Relaxed structures: P-31c Ti3O(0001) on P-3m1 HfTe2(0001)

4 cells of Ti3O(0001) on 7 of HfTe2(0001), with [11-20] along [5-4-10]; the film is strained by +2.3% and +2.3% in the plane and −1.3% along its normal. The learned potential PET-MAD placed the film on the substrate, for up to three pairs of terminations. DFT then relaxed up to 6 Å on each side of the interface, with the rest of the substrate held and the rest of the film rigid, and the same atoms of each slab alone.

The interface (14 Hf, 24 O, 28 Te and 72 Ti atoms), relaxed in r2SCAN+rVV10:
138
Lattice="-1.982 10.2989 0 -7.9281 -6.8659 0 0 0 38.4" pbc="T T F"
Te -7.931 -2.292 6.733
Te -3.967 -2.292 6.733
Te -5.949 1.141 6.733
Te -1.985 1.141 6.733
Te -7.931 4.574 6.733
Te -3.967 4.574 6.733
Te -1.985 8.007 6.733
Hf -5.95 -3.442 8.488
Hf -7.932 -0.009 8.488
Hf -3.968 -0.009 8.488
Hf -5.95 3.424 8.488
Hf -1.986 3.424 8.488
Hf -3.968 6.857 8.488
Hf -1.986 10.29 8.488
Te -7.932 -4.578 10.235
Te -5.95 -1.145 10.235
Te -1.986 -1.145 10.235
Te -7.932 2.288 10.235
Te -3.968 2.288 10.235
Te -5.95 5.721 10.235
Te -1.986 5.721 10.235
Te -7.849 -2.352 13.501
Te -4.043 -2.358 13.497
Te -6.056 1.017 13.455
Te -1.837 1.086 13.508
Te -7.959 4.658 13.515
Te -4.039 4.727 13.483
Te -2.004 7.997 13.718
Hf -3.926 -0.01 15.042
Hf -5.989 3.345 15.038
Hf -2.058 3.491 15.013
Hf -7.975 -0.186 15.331
Hf -5.932 -3.442 15.427
Hf -9.689 3.444 15.396
Hf -4.133 7.031 15.397
Te -3.972 2.272 16.849
Te -2.035 -0.828 17.023
Te -7.627 2.147 17.022
Te -2.21 5.528 16.991
Te -8.086 -4.493 17.074
Te -5.819 -1.069 17.081
Te -5.948 5.516 17.068
Ti -7.422 -2.751 19.131
Ti -4.568 -2.533 19.095
Ti -3.796 0.489 19.064
Ti -5.569 2.975 19.081
Ti -2.512 3.317 19.053
Ti -7.799 5.172 19.11
Ti -6.738 0.204 19.342
Ti -0.794 0.88 19.318
Ti -4.358 5.68 19.319
Ti -8.802 2.262 19.403
Ti -1.541 6.429 19.404
Ti -3.549 8.364 19.392
Ti -7.258 -4.612 21.359
Ti -6.271 -1.747 21.365
Ti -3.266 -1.214 21.352
Ti -5.312 1.216 21.378
Ti -2.39 1.616 21.359
Ti -7.315 3.391 21.351
Ti -4.188 3.945 21.371
Ti -1.303 4.588 21.355
Ti -6.279 6.267 21.351
Ti -8.216 0.552 21.57
Ti -3.31 6.796 21.558
Ti -2.345 9.722 21.56
O -5.944 -3.465 22.585
O -3.961 2.257 22.622
O -4.988 7.397 22.649
O -7.903 -1.205 22.654
O -2.028 -0.03 22.66
O -6.917 1.729 22.668
O -8.908 4.005 22.651
O -2.946 5.081 22.663
Ti -7.555 -2.868 23.864
Ti -4.62 -2.37 23.862
Ti -6.621 -0.019 23.877
Ti -3.621 0.569 23.86
Ti -0.665 1.097 23.873
Ti -8.547 2.31 23.888
Ti -5.596 2.805 23.862
Ti -2.673 3.399 23.861
Ti -7.641 5.141 23.862
Ti -4.608 5.696 23.873
Ti -1.626 6.198 23.889
Ti -3.702 8.562 23.887
Ti -7.277 -4.571 26.085
Ti -6.236 -1.76 26.083
Ti -3.313 -1.138 26.085
Ti -8.268 0.579 26.085
Ti -5.314 1.082 26.086
Ti -2.272 1.673 26.083
Ti -7.227 3.389 26.083
Ti -4.304 4.012 26.085
Ti -1.35 4.515 26.086
Ti -6.305 6.231 26.086
Ti -3.263 6.822 26.083
Ti -2.341 9.665 26.086
O -5.945 -3.465 27.317
O -4.956 -0.606 27.313
O -1.981 -0.032 27.317
O -6.936 1.685 27.317
O -0.992 2.827 27.313
O -5.947 4.544 27.313
O -2.972 5.118 27.317
O -1.983 7.977 27.313
Ti -7.591 -2.931 28.522
Ti -4.657 -2.308 28.522
Ti -6.579 -0.013 28.524
Ti -3.627 0.502 28.522
Ti -0.693 1.125 28.522
Ti -8.582 2.218 28.522
Ti -5.648 2.841 28.522
Ti -2.615 3.421 28.524
Ti -7.57 5.137 28.524
Ti -4.618 5.651 28.522
Ti -1.684 6.274 28.522
Ti -3.606 8.57 28.524
Ti -7.17 -4.64 30.775
Ti -6.359 -1.813 30.776
Ti -3.206 -1.207 30.775
Ti -8.161 0.509 30.775
Ti -5.306 1.215 30.775
Ti -2.395 1.62 30.776
Ti -7.35 3.337 30.776
Ti -4.197 3.942 30.775
Ti -1.342 4.648 30.775
Ti -6.297 6.364 30.775
Ti -3.386 6.769 30.776
Ti -2.333 9.797 30.775
O -5.945 -3.464 31.698
O -7.931 -1.173 31.699
O -1.981 -0.031 31.698
O -6.936 1.686 31.698
O -3.967 2.26 31.699
O -8.922 3.977 31.699
O -2.972 5.119 31.698
O -4.957 7.41 31.699

The strained slab of P-31c Ti3O(0001) alone (24 O and 72 Ti atoms), relaxed in r2SCAN+rVV10:
96
Lattice="-1.982 10.2989 0 -7.9281 -6.8659 0 0 0 25.6" pbc="T T F"
Ti -7.61 -2.912 6.56
Ti -4.631 -2.327 6.563
Ti -6.6 -0.055 6.571
Ti -3.646 0.521 6.56
Ti -0.667 1.106 6.563
Ti -8.601 2.237 6.56
Ti -5.622 2.823 6.563
Ti -2.636 3.377 6.571
Ti -7.591 5.094 6.571
Ti -4.637 5.67 6.561
Ti -1.658 6.255 6.563
Ti -3.627 8.527 6.571
Ti -7.224 -4.641 8.716
Ti -6.315 -1.796 8.718
Ti -3.26 -1.208 8.716
Ti -8.215 0.508 8.716
Ti -5.297 1.144 8.717
Ti -2.351 1.637 8.718
Ti -7.306 3.353 8.718
Ti -4.25 3.941 8.716
Ti -1.333 4.577 8.717
Ti -6.288 6.294 8.717
Ti -3.342 6.786 8.718
Ti -2.324 9.727 8.717
O -5.948 -3.482 9.966
O -7.929 -1.193 9.968
O -1.983 -0.049 9.966
O -6.939 1.668 9.966
O -3.965 2.24 9.968
O -8.92 3.957 9.968
O -2.974 5.101 9.966
O -4.956 7.39 9.968
Ti -7.57 -2.881 11.189
Ti -4.616 -2.377 11.19
Ti -6.647 -0.036 11.19
Ti -3.606 0.552 11.189
Ti -0.652 1.056 11.19
Ti -8.561 2.269 11.189
Ti -5.607 2.772 11.19
Ti -2.683 3.397 11.19
Ti -7.638 5.113 11.19
Ti -4.597 5.701 11.189
Ti -1.643 6.205 11.19
Ti -3.674 8.546 11.19
Ti -7.279 -4.587 13.398
Ti -6.237 -1.776 13.396
Ti -3.314 -1.154 13.398
Ti -8.27 0.563 13.398
Ti -5.316 1.066 13.399
Ti -2.273 1.657 13.396
Ti -7.228 3.373 13.396
Ti -4.306 3.996 13.398
Ti -1.351 4.499 13.399
Ti -6.307 6.215 13.399
Ti -3.264 6.806 13.396
Ti -2.342 9.649 13.399
O -5.947 -3.481 14.63
O -4.957 -0.621 14.627
O -1.983 -0.048 14.63
O -6.938 1.669 14.63
O -0.994 2.811 14.627
O -5.949 4.528 14.627
O -2.974 5.102 14.63
O -1.985 7.961 14.627
Ti -7.593 -2.947 15.835
Ti -4.659 -2.324 15.835
Ti -6.581 -0.028 15.837
Ti -3.629 0.486 15.835
Ti -0.695 1.109 15.835
Ti -8.584 2.202 15.835
Ti -5.65 2.825 15.835
Ti -2.617 3.405 15.837
Ti -7.572 5.121 15.837
Ti -4.62 5.635 15.835
Ti -1.686 6.258 15.835
Ti -3.608 8.554 15.837
Ti -7.172 -4.656 18.088
Ti -6.361 -1.829 18.089
Ti -3.208 -1.223 18.088
Ti -8.163 0.493 18.088
Ti -5.308 1.199 18.088
Ti -2.397 1.604 18.089
Ti -7.352 3.321 18.089
Ti -4.199 3.926 18.088
Ti -1.344 4.632 18.088
Ti -6.299 6.348 18.088
Ti -3.388 6.753 18.089
Ti -2.335 9.781 18.088
O -5.947 -3.48 19.011
O -7.932 -1.188 19.012
O -1.983 -0.047 19.011
O -6.938 1.67 19.011
O -3.968 2.244 19.012
O -8.923 3.961 19.012
O -2.974 5.103 19.011
O -4.959 7.394 19.012

The interface (14 Hf, 24 O, 28 Te and 72 Ti atoms), relaxed in r2SCAN+rVV10:
138
Lattice="-1.982 10.2989 0 -7.9281 -6.8659 0 0 0 40.32" pbc="T T F"
Te -7.931 -2.292 7.277
Te -3.967 -2.292 7.277
Te -5.949 1.141 7.277
Te -1.985 1.141 7.277
Te -7.931 4.574 7.277
Te -3.967 4.574 7.277
Te -1.985 8.007 7.277
Hf -5.95 -3.442 9.032
Hf -7.932 -0.009 9.032
Hf -3.968 -0.009 9.032
Hf -5.95 3.424 9.032
Hf -1.986 3.424 9.032
Hf -3.968 6.857 9.032
Hf -1.986 10.29 9.032
Te -7.932 -4.578 10.779
Te -5.95 -1.145 10.779
Te -1.986 -1.145 10.779
Te -7.932 2.288 10.779
Te -3.968 2.288 10.779
Te -5.95 5.721 10.779
Te -1.986 5.721 10.779
Te -3.967 -2.424 13.992
Te -6.092 1.176 13.991
Te -1.913 1.222 13.986
Te -7.966 -2.321 14.125
Te -7.958 4.571 14.05
Te -4.011 4.599 14.129
Te -1.981 8.003 14.122
Hf -3.989 -0.015 15.452
Hf -7.923 -6.842 15.796
Hf -5.964 -3.491 15.809
Hf -7.947 -0.063 15.846
Hf -6.019 3.427 15.794
Hf -2.055 3.434 15.843
Hf -3.956 6.89 15.846
Te -5.764 -1.179 17.39
Te -2.081 -0.966 17.392
Te -4.113 2.11 17.382
Te -8.006 -4.547 17.657
Te -7.964 2.212 17.654
Te -5.906 5.725 17.66
Te -2.007 5.709 17.723
O -7.124 -0.531 19.705
O -2.884 2.908 19.715
O -7.976 4.549 19.689
O -4.013 7.822 19.709
Ti -5.464 -1.119 20.532
Ti -2.35 -0.743 20.526
Ti -4.227 1.759 20.528
Ti -6.314 -4.092 20.576
Ti -8.292 -1.671 20.641
Ti -7.359 1.116 20.6
Ti -1.346 2.291 20.615
Ti -9.257 3.444 20.577
Ti -6.383 3.988 20.576
Ti -3.301 4.49 20.646
Ti -5.319 6.796 20.602
Ti -2.438 7.386 20.647
Ti -3.749 -1.737 22.739
Ti -5.63 0.586 22.742
Ti -2.671 1.054 22.743
Ti -7.669 -5.173 22.791
Ti -6.656 -2.36 22.766
Ti -8.671 -0.016 22.804
Ti -7.645 2.805 22.788
Ti -4.714 3.418 22.767
Ti -1.675 3.993 22.806
Ti -6.64 5.704 22.787
Ti -3.681 6.229 22.805
Ti -2.663 9.145 22.767
O -7.973 -3.469 24.013
O -5.009 -2.888 24.002
O -4.016 -0.032 23.987
O -1.044 0.535 24.003
O -8.97 1.692 24.012
O -5.991 2.256 24.002
O -5.012 5.115 24.012
O -2.033 5.69 24.022
Ti -6.332 -3.995 25.234
Ti -8.342 -1.772 25.234
Ti -5.298 -1.193 25.235
Ti -2.368 -0.562 25.234
Ti -7.323 1.154 25.234
Ti -4.378 1.662 25.234
Ti -1.334 2.24 25.235
Ti -9.333 3.378 25.234
Ti -6.289 3.956 25.235
Ti -3.359 4.587 25.234
Ti -5.369 6.811 25.234
Ti -2.325 7.389 25.235
Ti -7.616 -5.157 27.441
Ti -6.696 -2.305 27.44
Ti -3.652 -1.724 27.441
Ti -8.607 -0.007 27.441
Ti -5.663 0.499 27.438
Ti -2.732 1.128 27.44
Ti -7.687 2.845 27.44
Ti -4.643 3.426 27.441
Ti -1.699 3.932 27.438
Ti -6.654 5.649 27.438
Ti -3.723 6.278 27.44
Ti -2.69 9.082 27.438
O -7.982 -3.464 28.673
O -6.989 -0.603 28.665
O -4.018 -0.031 28.673
O -8.973 1.686 28.673
O -3.025 2.83 28.665
O -7.98 4.546 28.665
O -5.009 5.119 28.673
O -4.016 7.979 28.665
Ti -6.356 -4.061 29.883
Ti -8.276 -1.764 29.884
Ti -5.343 -1.141 29.883
Ti -2.392 -0.628 29.883
Ti -7.347 1.089 29.883
Ti -4.312 1.669 29.884
Ti -1.379 2.292 29.883
Ti -9.267 3.386 29.884
Ti -6.334 4.009 29.883
Ti -3.383 4.522 29.883
Ti -5.303 6.819 29.884
Ti -2.37 7.442 29.883
Ti -7.671 -5.093 32.07
Ti -6.718 -2.375 32.071
Ti -3.707 -1.66 32.07
Ti -8.662 0.057 32.07
Ti -5.59 0.517 32.076
Ti -2.754 1.058 32.071
Ti -7.709 2.775 32.071
Ti -4.697 3.49 32.07
Ti -1.626 3.95 32.076
Ti -6.581 5.667 32.076
Ti -3.745 6.208 32.071
Ti -2.617 9.1 32.076
O -7.98 -3.459 33.058
O -4.016 -0.026 33.058
O -8.971 1.691 33.058
O -5.007 5.124 33.058

The strained slab of P-31c Ti3O(0001) alone (24 O and 72 Ti atoms), relaxed in r2SCAN+rVV10:
96
Lattice="-1.982 10.2989 0 -7.9281 -6.8659 0 0 0 26.88" pbc="T T F"
O -6.993 -0.604 6.737
O -3.029 2.829 6.737
O -7.984 4.545 6.737
O -4.02 7.978 6.737
Ti -6.321 -4.106 7.692
Ti -8.266 -1.698 7.694
Ti -5.413 -1.155 7.692
Ti -2.357 -0.674 7.692
Ti -7.312 1.043 7.692
Ti -4.302 1.735 7.694
Ti -1.449 2.278 7.692
Ti -9.257 3.451 7.694
Ti -6.404 3.994 7.692
Ti -3.348 4.476 7.692
Ti -5.293 6.884 7.694
Ti -2.44 7.427 7.692
Ti -7.693 -5.167 9.872
Ti -6.657 -2.36 9.873
Ti -3.729 -1.734 9.872
Ti -8.684 -0.018 9.872
Ti -5.644 0.565 9.874
Ti -2.693 1.073 9.873
Ti -7.648 2.789 9.873
Ti -4.72 3.415 9.872
Ti -1.68 3.998 9.874
Ti -6.635 5.715 9.874
Ti -3.684 6.222 9.873
Ti -2.671 9.148 9.874
O -7.986 -3.465 11.109
O -5.012 -2.893 11.111
O -4.022 -0.032 11.109
O -1.048 0.54 11.111
O -8.977 1.684 11.109
O -6.003 2.256 11.111
O -5.013 5.117 11.109
O -2.039 5.689 11.111
Ti -6.34 -3.996 12.335
Ti -8.349 -1.772 12.335
Ti -5.306 -1.194 12.336
Ti -2.375 -0.563 12.335
Ti -7.331 1.154 12.335
Ti -4.385 1.661 12.335
Ti -1.342 2.239 12.336
Ti -9.34 3.378 12.335
Ti -6.297 3.956 12.336
Ti -3.366 4.587 12.335
Ti -5.376 6.811 12.335
Ti -2.333 7.389 12.336
Ti -7.624 -5.157 14.542
Ti -6.703 -2.305 14.541
Ti -3.659 -1.724 14.542
Ti -8.615 -0.007 14.542
Ti -5.67 0.499 14.539
Ti -2.739 1.128 14.541
Ti -7.694 2.845 14.541
Ti -4.651 3.426 14.542
Ti -1.706 3.932 14.539
Ti -6.661 5.649 14.539
Ti -3.73 6.278 14.541
Ti -2.697 9.082 14.539
O -7.989 -3.464 15.774
O -6.996 -0.603 15.766
O -4.025 -0.031 15.774
O -8.98 1.686 15.774
O -3.032 2.83 15.766
O -7.987 4.546 15.766
O -5.016 5.119 15.774
O -4.023 7.979 15.766
Ti -6.363 -4.061 16.984
Ti -8.283 -1.764 16.985
Ti -5.35 -1.141 16.984
Ti -2.399 -0.628 16.984
Ti -7.354 1.088 16.984
Ti -4.319 1.669 16.985
Ti -1.386 2.292 16.984
Ti -9.274 3.386 16.985
Ti -6.341 4.009 16.984
Ti -3.39 4.521 16.984
Ti -5.31 6.819 16.985
Ti -2.377 7.442 16.984
Ti -7.678 -5.093 19.171
Ti -6.725 -2.375 19.172
Ti -3.714 -1.66 19.171
Ti -8.669 0.057 19.171
Ti -5.597 0.517 19.177
Ti -2.761 1.058 19.172
Ti -7.716 2.774 19.172
Ti -4.705 3.49 19.171
Ti -1.633 3.95 19.177
Ti -6.588 5.666 19.177
Ti -3.752 6.207 19.172
Ti -2.624 9.099 19.177
O -7.987 -3.459 20.159
O -4.023 -0.026 20.159
O -8.978 1.69 20.159
O -5.014 5.123 20.159
